Relaxed structures: R-3m Sr3P2O8(0001) on P63mc BeO(0001)A

1 cell of Sr3P2O8(0001) on 4 of BeO(0001)A, with [2-1-10] along [11-20]; the film is strained by +0.3% and +0.3% in the plane and +0.1% along its normal. The learned potential PET-MAD placed the film on the substrate, for up to three pairs of terminations. DFT then relaxed up to 6 Å on each side of the interface, with the rest of the substrate held and the rest of the film rigid, and the same atoms of each slab alone.

The interface (36 Be, 60 O, 6 P and 9 Sr atoms), relaxed in r2SCAN+rVV10:
111
Lattice="5.3774 0 0 -2.6887 4.657 0 0 0 51.2" pbc="T T F"
Be -1.344 2.332 6.673
O 4.033 0.873 7.238
O -0.081 3.062 7.239
O 2.77 3.061 7.238
O 1.344 0.78 7.395
Be 1.344 3.884 7.629
Be 0.093 1.503 7.892
Be 2.596 1.503 7.889
Be -1.345 3.991 7.889
O 1.343 3.883 9.378
O -0.001 1.554 9.504
O 2.688 1.554 9.502
O -1.346 3.882 9.502
Be 1.344 0.777 10.036
Be 4.032 0.769 10.001
Be 0.007 3.111 10.001
Be 2.68 3.111 10.001
O 1.344 0.776 11.652
O 4.033 0.776 11.652
O 0 3.105 11.652
O 2.689 3.105 11.652
Be 0 1.552 12.185
Be 2.689 1.552 12.185
Be -1.344 3.881 12.185
Be 1.344 3.881 12.185
O 0 1.552 13.835
O 2.689 1.552 13.835
O -1.344 3.881 13.835
O 1.344 3.881 13.835
Be 1.344 0.776 14.368
Be 4.033 0.776 14.368
Be 0 3.105 14.368
Be 2.689 3.105 14.368
O 1.344 0.776 16.018
O 4.033 0.776 16.018
O 0 3.105 16.018
O 2.689 3.105 16.018
Be 0 1.552 16.551
Be 2.689 1.552 16.551
Be -1.344 3.881 16.551
Be 1.344 3.881 16.551
O 0 1.552 18.201
O 2.689 1.552 18.201
O -1.344 3.881 18.201
O 1.344 3.881 18.201
Be 1.344 0.776 18.734
Be 4.033 0.776 18.734
Be 0 3.105 18.734
Be 2.689 3.105 18.734
O 1.344 0.776 20.384
O 4.033 0.776 20.384
O 0 3.105 20.384
O 2.689 3.105 20.384
Be 0 1.552 20.917
Be 2.689 1.552 20.917
Be -1.344 3.881 20.917
Be 1.344 3.881 20.917
O 0.002 1.55 22.555
O 2.687 1.551 22.555
O -1.344 3.882 22.555
O 1.344 3.88 22.559
Be 1.344 0.775 23.051
Be 4.033 0.759 23.118
Be 0.014 3.112 23.118
Be 2.675 3.112 23.118
O 1.345 0.775 24.721
O 4.033 0.838 24.737
O -0.054 3.072 24.737
O 2.743 3.072 24.737
Be -0.028 1.568 25.123
Be 2.717 1.568 25.12
Be -1.344 3.847 25.121
Sr 1.344 3.88 26.51
O 0.092 1.497 26.988
O 2.596 1.498 26.994
O -1.344 3.987 26.992
P 1.343 0.775 27.546
Sr -1.338 2.326 28.978
O 1.335 3.882 28.952
O 1.336 0.776 29.068
P 1.342 3.88 30.478
O 4.05 0.683 30.997
O 2.598 3.134 30.992
O 0.07 3.166 31
Sr 1.344 0.776 31.523
Sr 4.033 2.328 33.082
O 2.802 0.006 33.62
O 1.279 2.423 33.624
O 2.637 4.554 33.62
P 1.344 3.881 34.144
O -1.343 2.33 35.519
Sr 1.342 0.774 35.596
O 1.345 3.884 35.673
P -1.345 2.329 37.049
O -0.114 1.547 37.572
O 2.74 1.653 37.569
O -1.286 3.785 37.573
Sr 1.344 3.88 38.11
Sr 1.344 0.776 39.669
O 4.012 0.869 40.19
O -0.073 3.039 40.185
O 2.778 3.073 40.191
P 4.033 2.328 40.696
O 1.355 0.774 42.089
O -1.339 2.329 42.229
Sr 1.337 3.879 42.226
P 1.345 0.774 43.631
O 2.578 0.021 44.173
O 0.072 0.081 44.16
O 1.374 2.221 44.167
Sr 4.033 2.327 44.532

The strained slab of R-3m Sr3P2O8(0001) alone (24 O, 6 P and 9 Sr atoms), relaxed in r2SCAN+rVV10:
39
Lattice="5.3774 0 0 -2.6887 4.657 0 0 0 32" pbc="T T F"
Sr 1.343 3.88 7.063
O 0.094 1.509 7.428
O 2.6 1.491 7.414
O -1.358 3.986 7.419
P 1.345 0.776 7.958
Sr 4.024 2.329 9.374
O 1.353 3.879 9.362
O 1.355 0.774 9.498
P 1.345 3.881 10.897
O 4.051 0.683 11.402
O 2.599 3.136 11.407
O 0.072 3.167 11.399
Sr 1.345 0.777 11.927
Sr -1.344 2.329 13.486
O 2.803 0.007 14.024
O 1.279 2.425 14.028
O 2.637 4.555 14.024
P 1.344 3.882 14.547
O -1.342 2.332 15.923
Sr 1.343 0.775 16
O 1.345 3.885 16.077
P -1.344 2.33 17.452
O -0.113 1.548 17.976
O 2.741 1.654 17.972
O -1.285 3.786 17.976
Sr 1.345 3.882 18.514
Sr 1.345 0.777 20.073
O 4.013 0.87 20.594
O -0.072 3.041 20.589
O 2.779 3.074 20.595
P -1.344 2.329 21.1
O 1.355 0.775 22.493
O -1.339 2.33 22.633
Sr 1.338 3.88 22.629
P 1.345 0.775 24.035
O 2.578 0.023 24.577
O 0.073 0.083 24.563
O 1.375 2.222 24.57
Sr -1.344 2.329 24.936
